Relaxed structures from a DFT study of interstitial H near the interface of amorphous HfO2 on amorphous InGaZnO4

They can include metastable forms and reference structures, such as a clean host or a free molecule. Learned potentials proposed many of the starting structures, and made any amorphous part.

A periodic cell (Ga20HHf40In20O160Zn20, net moment 1 μB), relaxed in r2SCAN:
261
Lattice="11 0 0 0 11 0 0 0 26.3517" pbc="T T T"
O 7.896 1.063 0.056
O 6.06 8.402 0.096
In 1.727 9.316 0.24
O 4.378 5.712 0.425
O 5.189 0.091 0.464
Ga 0.852 4.341 0.706
O 3.445 8.272 0.663
In 9.565 2.142 0.916
O 10.356 5.586 0.858
Zn 5.236 2.031 1.004
O 0.217 7.953 1.12
O 7.626 9.79 1.525
Zn 6.979 7.502 1.587
O 7.179 5.43 1.684
In 4.842 9.576 1.825
O 0.741 10.295 1.845
In 1.879 1.044 1.911
In 9.693 9.558 1.865
O 0.723 2.834 1.965
O 1.836 5.369 1.969
Zn 7.272 0.604 2.079
O 3.65 2.161 2.189
Ga 8.994 5.514 2.226
In 3.642 6.603 2.198
O 8.785 7.464 2.295
O 6.616 2.421 2.37
Ga 0.663 6.776 2.484
O 9.215 3.661 2.642
O 9.261 0.842 2.652
O 5.361 7.753 2.774
O 3.196 10.454 2.833
Zn 2.946 3.786 2.882
Zn 6.206 4.215 2.916
O 1.998 7.834 3.13
O 4.51 4.892 3.445
O 5.84 10.86 3.402
O 10.457 5.934 3.628
Ga 1.609 9.622 3.583
Zn 4.232 0.95 3.714
In 0.092 3.841 3.79
Zn 8.141 2.458 3.871
O 10.339 9.289 3.928
O 1.208 0.63 4.09
O 7.671 5.986 4.524
In 9.122 7.605 4.521
In 10.177 0.372 4.606
O 1.986 4.011 4.566
In 5.79 7.188 4.742
Ga 6.817 10.386 4.86
O 6.764 3.286 5.044
O 3.672 6.816 4.957
O 7.288 8.659 4.988
O 8.15 0.691 5.233
O 10.172 2.645 5.201
O 3.728 1.756 5.383
O 2.05 9.442 5.442
In 3.67 4.787 5.526
Ga 7.273 4.824 5.902
In 2.002 0.66 6.083
Zn 5.404 2.192 6.089
Ga 2.989 8.016 6.12
O 5.952 0.103 6.346
O 5.647 5.621 6.319
O 9.915 7.532 6.478
O 10.95 10.754 6.51
O 4.739 8.499 6.712
Zn 0.376 8.812 6.783
Ga 10.603 3.078 6.946
Ga 7.702 0.998 7.087
O 0.047 4.793 7.428
O 8.318 4.927 7.427
O 1.829 7.452 7.424
O 3.277 4.441 7.543
Ga 4.84 10.163 7.484
O 0.966 1.948 7.618
Ga 9.745 6.135 7.616
O 6.435 2.264 7.731
Zn 5.579 7.005 7.695
O 3.108 10.776 7.709
O 9.162 2.19 7.778
Zn 1.742 5.591 8.007
O 8.419 10.613 8.076
In 10.358 0.414 8.445
O 7.179 7.32 8.716
O 0.524 9.554 8.882
In 7.797 3.478 8.95
O 5.696 10.425 9.081
Zn 1.974 2.292 9.183
Ga 4.199 4.495 9.206
O 4.508 6.413 9.193
Ga 2.311 10.016 9.217
In 7.525 9.234 9.309
O 10.22 6.723 9.361
Zn 5.468 1.395 9.462
O 3.896 2.653 9.587
O 3.618 8.891 9.857
O 6.071 4.466 9.996
O 2.388 5.35 10.025
Ga 10.87 8.358 10.164
O 2.134 0.465 10.315
O 7.118 1.986 10.316
O 10.044 0.921 10.437
Ga 3.135 7.102 10.363
In 6.3 6.554 10.524
O 9.083 3.964 10.619
O 9.219 9.049 10.704
Ga 9.622 5.708 10.801
O 1.235 2.789 10.952
O 1.475 7.896 11.001
Ga 4.785 9.826 11.02
O 6.33 8.735 11.155
O 5.004 0.6 11.384
In 8.24 0.611 11.357
Zn 0.599 0.56 11.539
In 3.356 1.833 11.593
Ga 1.649 4.458 11.567
O 8.141 6.425 11.622
Zn 6.752 3.31 11.735
O 4.467 6.716 11.829
O 0.062 5.468 11.923
O 3.397 3.919 12.161
In 9.909 3.155 12.45
In 8.293 8.48 12.548
O 0.457 9.841 12.544
O 3.699 9.266 12.657
Ga 1.785 8.585 12.793
O 7.988 2.157 12.885
Ga 4.42 5.202 12.865
O 7.831 10.5 13.031
O 6.135 4.496 13.116
O 10.866 1.482 13.212
Zn 5.236 8.098 13.303
O 2.758 1.04 13.415
O 1.983 6.821 13.497
O 1.102 3.934 13.562
Zn 7.75 5.762 13.644
O 9.995 7.56 13.709
O 6.963 7.534 13.782
O 9.418 4.594 13.939
Zn 10.533 10.591 14.004
Hf 0.262 5.754 14.105
Zn 3.38 10.373 14.283
Hf 1.479 2.158 14.463
Hf 7.482 0.94 14.6
H 9.689 7.675 14.624
O 4.259 5.572 14.69
O 1.918 8.922 14.838
O 5.713 2.283 15.046
O 4.663 8.333 15.216
Hf 2.994 7.166 15.339
O 9.102 10.874 15.285
Hf 5.664 4.256 15.369
O 0.775 0.33 15.55
O 7.362 5.179 15.605
O 8.502 2.335 15.708
O 6.171 10.861 15.74
O 2.927 2.682 15.84
O 1.645 5.652 15.808
O 0.15 2.792 15.929
O 10.203 6.022 15.886
Hf 9.193 4.26 16.153
O 3.494 10.764 16.151
Hf 4.595 1.343 16.538
Hf 10.058 1.161 16.553
Hf 5.823 9.068 16.724
Hf 1.301 9.724 16.762
O 7.522 8.105 16.878
O 10.786 8.254 17.102
O 2.384 7.839 17.186
O 5.401 4.255 17.311
Hf 0.583 6.397 17.443
Hf 1.788 3.361 17.48
O 10.884 4.34 17.631
O 5.069 7.39 17.805
O 10.499 10.599 17.811
O 8.303 4.633 17.911
O 5.891 1.476 18.06
Hf 6.733 6.111 18.13
Hf 9.031 8.768 18.135
O 9.358 1.986 18.277
O 3.499 2.299 18.267
O 2.274 10.258 18.367
O 2.104 5.16 18.544
O 5.159 9.883 18.541
O 1.055 1.967 18.634
O 7.988 10.43 18.559
Hf 3.558 8.507 19.022
Hf 5.244 3.227 19.168
O 8.095 7.2 19.172
Hf 9.818 3.79 19.283
O 10.582 6.142 19.297
Hf 9.674 0.44 19.633
Hf 2.579 0.852 19.685
O 5.827 5.308 19.668
O 1.67 7.788 19.71
Hf 6.324 0.24 19.759
O 9.978 8.919 19.967
O 6.867 2.533 20.181
O 4.58 1.28 20.374
Hf 1.381 5.783 20.375
O 8.612 4.797 20.492
O 0.517 0.171 20.598
O 4.282 7.59 20.64
O 3.028 9.937 20.617
O 9.695 2.22 20.747
O 0.42 4.043 20.696
O 4.171 3.836 20.787
O 8.122 0.172 20.924
Hf 9.253 6.696 20.892
Hf 0.781 9.132 21.049
O 2.276 2.003 21.379
O 5.997 9.922 21.45
Hf 4.668 5.724 21.592
O 0.151 7.012 21.747
Hf 7.569 3.563 21.756
Hf 0.384 2.253 21.87
O 7.916 7.825 21.856
O 2.548 5.937 21.981
Hf 4.138 2.341 22.325
O 6.507 5.213 22.265
Hf 4.187 9.236 22.262
Hf 7.911 9.777 22.396
O 2.081 8.69 22.596
O 10.087 9.547 22.56
O 4.042 0.233 22.84
O 8.939 5.593 22.829
O 6.175 2.442 22.879
O 5.084 7.387 23.084
O 4.149 4.293 23.209
O 8.747 2.867 23.256
O 0.605 0.818 23.438
O 0.424 3.408 23.509
Hf 1.528 6.965 23.454
Hf 7.246 6.721 23.555
O 8.521 0.108 24.009
O 7.252 8.764 24.107
O 3.264 2.124 24.293
Hf 9.686 4.423 24.347
Hf 10.405 10.415 24.375
O 3.967 9.272 24.502
O 6.126 0.314 24.567
Hf 7.327 1.993 24.576
O 0.091 6.021 24.59
O 2.949 6.341 24.696
Hf 4.128 0.246 24.875
O 5.892 5.841 24.877
O 0.615 8.624 24.881
Hf 1.2 2.059 24.994
Hf 3.988 4.347 25.177
O 8.494 6.363 25.226
Hf 4.583 7.419 25.313
O 8.208 3.633 25.576
O 5.554 3.07 25.737
Hf 7.271 10.026 25.788
O 10.804 0.791 25.913
O 10.726 3.325 25.908
Hf 10.154 7.273 25.865
O 9.302 9.25 25.901
O 2.243 3.692 26.001
O 2.383 0.385 26.107
Zn 6.814 4.815 26.252

A periodic cell (Ga20HHf40In20O160Zn20, net moment 1 μB), relaxed in r2SCAN:
261
Lattice="11 0 0 0 11 0 0 0 26.3517" pbc="T T T"
O 7.878 1.053 0.052
O 6.055 8.398 0.102
In 1.728 9.313 0.24
O 4.376 5.709 0.434
O 5.182 0.084 0.457
Ga 0.857 4.347 0.716
O 3.442 8.267 0.666
In 9.531 2.169 0.903
O 10.358 5.592 0.868
Zn 5.235 2.026 1
O 0.218 7.957 1.119
O 7.615 9.79 1.532
Zn 6.973 7.5 1.595
O 7.174 5.432 1.693
In 4.842 9.572 1.824
O 0.74 10.297 1.837
In 1.874 1.046 1.91
In 9.689 9.576 1.857
O 0.74 2.845 1.974
O 1.835 5.372 1.98
Zn 7.269 0.606 2.076
O 3.653 2.154 2.186
Ga 8.989 5.517 2.229
In 3.64 6.599 2.212
O 6.633 2.431 2.337
O 8.788 7.468 2.28
Ga 0.657 6.779 2.482
O 9.264 0.846 2.631
O 9.22 3.666 2.639
O 5.358 7.754 2.783
O 3.195 10.446 2.826
Zn 2.945 3.776 2.888
Zn 6.197 4.209 2.92
O 1.993 7.834 3.129
O 4.501 4.885 3.447
O 5.836 10.87 3.393
O 10.452 5.939 3.631
Ga 1.605 9.62 3.575
Zn 4.218 0.942 3.713
In 0.097 3.853 3.788
Zn 8.146 2.459 3.857
O 10.34 9.296 3.917
O 1.222 0.621 4.082
O 7.663 5.997 4.511
In 9.116 7.616 4.503
In 10.185 0.385 4.585
O 1.989 3.997 4.575
In 5.782 7.199 4.756
Ga 6.825 10.392 4.841
O 6.749 3.286 5.006
O 3.664 6.811 4.952
O 7.29 8.666 4.978
O 8.155 0.699 5.209
O 10.177 2.635 5.179
O 3.728 1.739 5.387
O 2.043 9.426 5.44
In 3.661 4.787 5.539
Ga 7.262 4.818 5.871
In 2.01 0.636 6.083
Zn 5.411 2.179 6.072
Ga 2.99 8.003 6.128
O 5.967 0.097 6.332
O 5.644 5.613 6.314
O 9.923 7.533 6.453
O 10.945 10.771 6.485
O 4.752 8.475 6.704
Zn 0.385 8.826 6.724
Ga 10.627 3.056 6.922
Ga 7.732 0.993 7.07
O 0.086 4.774 7.362
O 8.334 4.896 7.373
O 1.824 7.441 7.423
Ga 9.765 6.089 7.53
Ga 4.867 10.146 7.466
O 0.99 1.933 7.605
O 3.288 4.465 7.565
O 6.459 2.259 7.7
Zn 5.579 6.98 7.71
O 3.132 10.732 7.698
O 9.186 2.182 7.762
Zn 1.75 5.594 8.043
O 8.447 10.606 8.057
In 10.383 0.417 8.444
O 7.202 7.288 8.695
O 0.578 9.559 8.799
In 7.798 3.481 8.919
Zn 2.034 2.262 9.147
O 5.716 10.402 9.063
Ga 4.208 4.512 9.237
O 4.526 6.428 9.23
Ga 2.364 9.988 9.232
O 10.233 6.631 9.283
In 7.562 9.21 9.274
Zn 5.506 1.383 9.423
O 3.94 2.651 9.544
Ga 10.858 8.294 9.936
O 6.091 4.469 10.015
O 3.628 8.889 9.985
O 2.414 5.359 10.071
O 2.172 0.449 10.289
O 7.16 1.982 10.282
O 10.064 0.915 10.438
In 6.34 6.575 10.538
Ga 3.175 7.105 10.457
O 9.074 3.945 10.568
O 9.292 8.993 10.614
Ga 9.653 5.672 10.768
O 1.334 2.729 10.94
O 1.366 7.835 10.928
O 6.48 8.762 11.121
Ga 4.906 9.839 11.067
In 8.235 0.584 11.329
O 5.091 0.657 11.344
Zn 0.645 0.607 11.533
In 3.405 1.833 11.552
Ga 1.704 4.389 11.598
O 8.192 6.391 11.624
Zn 6.693 3.286 11.71
O 0.044 5.26 11.902
O 4.538 6.733 11.869
O 3.492 3.919 12.116
In 9.826 3.165 12.414
In 8.527 8.4 12.541
O 0.476 9.98 12.642
Ga 1.037 8.257 12.719
O 4.155 9.392 12.747
O 7.898 2.111 12.898
Ga 4.454 5.214 12.884
O 8.203 10.468 13.061
O 10.805 1.547 13.211
O 6.16 4.483 13.152
O 2.732 1.094 13.363
O 10.411 7.512 13.374
Zn 5.434 8.162 13.408
O 2.025 6.798 13.471
O 1.216 3.928 13.591
Zn 7.745 5.744 13.672
O 7.148 7.572 13.823
Zn 10.239 10.711 13.897
O 9.411 4.58 13.951
Hf 0.233 5.688 14.106
Zn 3.5 10.464 14.116
Hf 1.435 2.124 14.473
Hf 7.436 0.967 14.65
O 4.239 5.508 14.725
H 0.537 8.371 14.912
O 1.451 8.714 14.978
O 5.645 2.244 15.114
Hf 2.968 7.089 15.321
O 4.623 8.239 15.267
Hf 5.666 4.225 15.407
O 8.99 10.898 15.421
O 0.689 0.356 15.575
O 7.352 5.176 15.627
O 8.428 2.371 15.727
O 6.063 10.809 15.687
O 2.878 2.614 15.873
O 0.078 2.838 15.918
O 1.65 5.619 15.853
O 10.214 6.033 15.878
O 3.324 10.697 16.001
Hf 9.194 4.286 16.182
Hf 4.496 1.251 16.545
Hf 10.013 1.193 16.584
Hf 5.802 9.019 16.739
Hf 1.245 9.814 16.843
O 7.492 8.064 16.93
O 2.388 7.859 17.189
O 10.762 8.274 17.18
O 5.401 4.3 17.345
Hf 1.764 3.385 17.487
Hf 0.581 6.427 17.469
O 10.876 4.367 17.655
O 8.306 4.651 17.941
O 5.059 7.389 17.866
O 10.511 10.642 17.856
O 5.833 1.466 18.035
Hf 6.728 6.112 18.163
Hf 9.003 8.763 18.175
O 9.327 2.004 18.312
O 3.467 2.307 18.281
O 2.331 10.327 18.368
O 5.12 9.908 18.494
O 2.1 5.176 18.568
O 7.969 10.441 18.571
O 1.023 2.013 18.662
Hf 3.54 8.508 19.023
Hf 5.215 3.225 19.162
O 8.091 7.203 19.217
Hf 9.82 3.803 19.307
O 10.572 6.156 19.322
Hf 9.656 0.448 19.668
Hf 2.558 0.88 19.721
O 5.826 5.306 19.706
O 1.644 7.812 19.707
Hf 6.306 0.254 19.755
O 9.96 8.971 19.991
O 6.841 2.508 20.16
O 4.555 1.28 20.379
Hf 1.376 5.799 20.393
O 8.607 4.793 20.523
O 0.51 0.194 20.617
O 4.258 7.594 20.65
O 2.994 9.942 20.632
O 0.41 4.064 20.724
O 9.673 2.234 20.779
O 4.165 3.833 20.797
O 8.095 0.191 20.941
Hf 9.248 6.691 20.931
Hf 0.773 9.149 21.074
O 2.261 2.031 21.41
O 5.979 9.922 21.433
Hf 4.67 5.724 21.603
Hf 7.545 3.537 21.744
O 0.151 7.034 21.762
Hf 0.367 2.27 21.894
O 7.901 7.832 21.866
O 2.544 5.943 21.996
Hf 4.127 2.346 22.339
O 6.513 5.2 22.284
Hf 4.174 9.235 22.263
Hf 7.894 9.783 22.402
O 2.074 8.696 22.615
O 10.074 9.56 22.572
O 4.026 0.232 22.842
O 6.162 2.426 22.872
O 8.954 5.636 22.852
O 5.085 7.384 23.086
O 4.148 4.296 23.217
O 8.714 2.9 23.273
O 0.594 0.829 23.45
O 0.407 3.421 23.528
Hf 1.522 6.97 23.471
Hf 7.242 6.722 23.565
O 8.511 0.117 24.01
O 7.246 8.766 24.115
O 3.259 2.127 24.302
Hf 9.676 4.435 24.369
Hf 10.39 10.426 24.387
O 3.963 9.267 24.506
O 6.115 0.312 24.56
Hf 7.305 1.998 24.589
O 0.086 6.029 24.607
O 2.946 6.341 24.706
Hf 4.117 0.243 24.875
O 5.888 5.838 24.886
O 0.603 8.631 24.887
Hf 1.194 2.064 25.009
Hf 3.99 4.349 25.187
O 8.483 6.345 25.249
Hf 4.579 7.418 25.321
O 8.222 3.613 25.623
O 5.559 3.063 25.726
Hf 7.256 10.028 25.793
O 10.787 0.806 25.921
O 10.731 3.338 25.919
Hf 10.142 7.28 25.878
O 9.29 9.256 25.908
O 2.246 3.695 26.009
O 2.372 0.387 26.105
Zn 6.825 4.822 26.258

A periodic cell (Ga20HHf40In20O160Zn20, charge -1), relaxed in r2SCAN:
261
Lattice="11 0 0 0 11 0 0 0 26.3517" pbc="T T T"
O 7.896 1.072 0.052
O 6.072 8.412 0.108
In 1.734 9.33 0.237
O 4.394 5.727 0.431
O 5.2 0.104 0.461
Ga 0.88 4.356 0.709
O 3.454 8.284 0.664
In 9.561 2.168 0.904
O 10.392 5.62 0.896
Zn 5.253 2.046 0.993
O 0.216 7.985 1.12
O 7.652 9.805 1.527
Zn 7.001 7.523 1.605
O 7.199 5.446 1.701
In 4.862 9.586 1.815
In 1.896 1.065 1.903
In 9.71 9.566 1.882
O 0.755 10.315 1.856
O 0.754 2.858 1.975
O 1.863 5.383 1.974
Zn 7.288 0.621 2.068
O 3.671 2.181 2.188
In 3.664 6.618 2.209
Ga 9.011 5.543 2.257
O 8.803 7.483 2.329
O 6.638 2.44 2.354
Ga 0.672 6.785 2.466
O 9.272 0.887 2.674
O 9.243 3.689 2.653
O 5.381 7.774 2.791
O 3.219 10.483 2.805
Zn 2.973 3.8 2.897
Zn 6.228 4.224 2.939
O 2.007 7.849 3.114
O 5.868 10.877 3.399
O 4.529 4.906 3.463
Ga 1.65 9.64 3.575
Zn 4.254 0.963 3.708
O 10.488 5.957 3.651
In 0.12 3.859 3.797
Zn 8.182 2.462 3.862
O 10.352 9.313 3.945
O 1.232 0.665 4.097
O 7.704 6.018 4.54
In 10.221 0.386 4.639
O 2.012 4.04 4.577
In 9.168 7.619 4.572
In 5.816 7.224 4.769
Ga 6.863 10.412 4.849
O 3.692 6.853 4.948
O 6.799 3.318 5.01
O 7.328 8.686 4.984
O 8.201 0.706 5.248
O 10.218 2.69 5.235
O 3.768 1.773 5.38
O 2.168 9.507 5.392
In 3.675 4.841 5.549
Ga 7.307 4.842 5.907
In 2.051 0.648 6.087
Zn 5.456 2.195 6.069
Ga 3.023 8.063 6.117
O 5.989 0.123 6.322
O 5.675 5.638 6.315
O 9.917 7.537 6.544
O 0.017 10.728 6.541
O 4.803 8.488 6.7
Zn 0.365 8.799 6.947
Ga 10.649 3.144 6.984
Ga 7.755 0.996 7.114
O 8.357 4.922 7.419
O 1.857 7.502 7.411
Ga 4.904 10.159 7.471
O 1.021 1.977 7.591
O 3.292 4.525 7.556
O 0.046 4.846 7.563
O 6.499 2.288 7.69
Zn 5.624 6.999 7.732
O 3.159 10.724 7.686
O 9.221 2.2 7.779
Ga 9.711 6.203 7.77
Zn 1.759 5.659 8.103
O 8.489 10.607 8.076
In 10.416 0.448 8.466
O 7.277 7.281 8.681
In 7.833 3.49 8.947
O 0.567 9.588 8.964
O 5.789 10.439 9.025
Zn 2.1 2.269 9.128
Ga 4.234 4.541 9.24
O 4.558 6.455 9.228
Ga 2.391 9.993 9.234
In 7.577 9.209 9.304
Zn 5.537 1.403 9.46
O 3.984 2.684 9.536
O 10.197 6.858 9.473
O 3.665 8.904 9.945
O 6.115 4.49 10.003
O 2.49 5.324 10.065
O 2.224 0.487 10.234
O 7.214 1.956 10.273
O 10.087 1.016 10.431
Ga 3.214 7.119 10.496
Ga 10.933 8.645 10.472
In 6.378 6.587 10.564
O 8.945 4.07 10.658
O 9.157 9.238 10.77
O 1.39 2.715 10.927
Ga 9.665 5.787 10.882
O 1.492 7.72 11.043
O 6.41 8.722 11.06
Ga 4.897 9.833 11.096
O 5.061 0.651 11.301
In 8.311 0.608 11.395
Zn 0.704 0.646 11.493
In 3.418 1.827 11.584
Ga 1.757 4.378 11.58
Zn 6.882 3.381 11.692
O 8.191 6.518 11.706
O 0.051 5.081 11.87
O 4.571 6.694 11.864
O 3.49 3.884 12.197
O 0.444 9.764 12.154
In 9.923 3.167 12.425
O 4.131 9.35 12.733
In 8.526 8.551 12.75
O 8.012 2.19 12.872
Ga 4.469 5.205 12.911
Ga 1.203 8.187 12.909
O 7.554 10.576 12.99
O 10.768 1.384 13.159
O 6.206 4.505 13.155
O 10.547 7.287 13.156
O 2.627 0.953 13.305
Zn 5.456 8.213 13.417
O 2.136 6.546 13.459
O 1.124 3.773 13.587
Zn 7.782 5.79 13.679
O 7.123 7.59 13.9
Zn 10.409 10.542 13.864
O 9.405 4.581 13.957
Hf 0.269 5.633 14.092
H 9.628 9.177 14.129
Zn 3.277 10.262 14.148
Hf 1.4 2.014 14.473
Hf 7.309 0.948 14.57
O 1.822 8.771 14.687
O 4.317 5.479 14.758
O 5.562 2.234 15.052
Hf 3.008 7.064 15.286
O 4.667 8.225 15.298
O 0.548 0.212 15.441
Hf 5.744 4.206 15.387
O 8.771 10.941 15.41
O 8.341 2.441 15.684
O 7.372 5.251 15.69
O 5.961 10.817 15.727
O 2.819 2.547 15.85
O 0.046 2.725 15.921
O 1.686 5.569 15.861
O 10.239 6.012 15.86
O 3.227 10.721 16.036
Hf 9.184 4.263 16.158
Hf 9.877 1.133 16.516
Hf 4.476 1.22 16.512
Hf 5.825 9.01 16.745
Hf 1.274 9.713 16.7
O 7.505 8.023 16.927
O 2.367 7.84 17.125
O 10.778 8.241 17.138
O 5.411 4.274 17.322
Hf 0.586 6.391 17.417
Hf 1.739 3.342 17.46
O 10.871 4.328 17.621
O 10.446 10.607 17.79
O 5.063 7.391 17.88
O 5.824 1.464 18.021
O 8.318 4.616 17.958
Hf 6.755 6.088 18.108
Hf 9.024 8.744 18.132
O 9.298 1.971 18.281
O 3.448 2.276 18.259
O 2.201 10.262 18.347
O 5.072 9.919 18.486
O 2.104 5.122 18.556
O 7.935 10.391 18.553
O 1.005 2.015 18.705
Hf 3.532 8.494 18.991
Hf 5.204 3.211 19.127
O 8.115 7.169 19.191
Hf 9.822 3.77 19.278
O 10.591 6.118 19.305
Hf 9.664 0.423 19.616
Hf 6.299 0.25 19.722
Hf 2.538 0.847 19.673
O 5.838 5.288 19.678
O 1.666 7.768 19.691
O 9.975 8.931 19.965
O 6.828 2.493 20.145
O 4.544 1.266 20.363
Hf 1.383 5.757 20.36
O 8.642 4.77 20.539
O 0.501 0.168 20.606
O 4.268 7.596 20.636
O 2.991 9.923 20.602
O 9.678 2.202 20.746
O 0.409 4.039 20.734
O 4.162 3.827 20.778
O 8.104 0.171 20.907
Hf 9.261 6.686 20.897
Hf 0.794 9.119 21.025
O 2.262 1.992 21.386
O 5.981 9.92 21.424
Hf 4.684 5.718 21.563
Hf 7.53 3.528 21.712
O 0.162 7.026 21.744
O 7.908 7.832 21.846
Hf 0.368 2.242 21.857
O 2.556 5.932 21.973
Hf 4.185 9.224 22.235
Hf 4.122 2.331 22.305
O 6.523 5.203 22.267
Hf 7.903 9.783 22.378
O 2.082 8.688 22.596
O 10.07 9.552 22.566
O 4.033 0.223 22.831
O 6.158 2.418 22.866
O 8.966 5.66 22.861
O 5.095 7.386 23.073
O 8.711 2.902 23.242
O 4.158 4.289 23.201
O 0.606 0.819 23.445
Hf 1.538 6.96 23.436
O 0.401 3.398 23.513
Hf 7.254 6.73 23.547
O 8.517 0.122 24.005
O 7.252 8.771 24.105
O 3.259 2.119 24.284
Hf 9.691 4.429 24.332
Hf 10.401 10.42 24.365
O 3.973 9.27 24.501
O 6.126 0.317 24.562
Hf 7.312 2.008 24.571
O 0.103 6.025 24.599
O 2.964 6.347 24.693
Hf 4.129 0.246 24.859
O 5.899 5.843 24.876
O 0.62 8.637 24.883
Hf 1.201 2.071 24.99
Hf 4.011 4.359 25.165
O 8.49 6.368 25.261
Hf 4.592 7.427 25.311
O 8.231 3.629 25.59
O 5.572 3.071 25.717
Hf 7.282 10.035 25.781
O 10.801 0.815 25.917
O 10.741 3.357 25.92
Hf 10.162 7.283 25.863
O 9.305 9.258 25.896
O 2.263 3.701 25.995
O 2.388 0.392 26.107
Zn 6.864 4.858 26.25
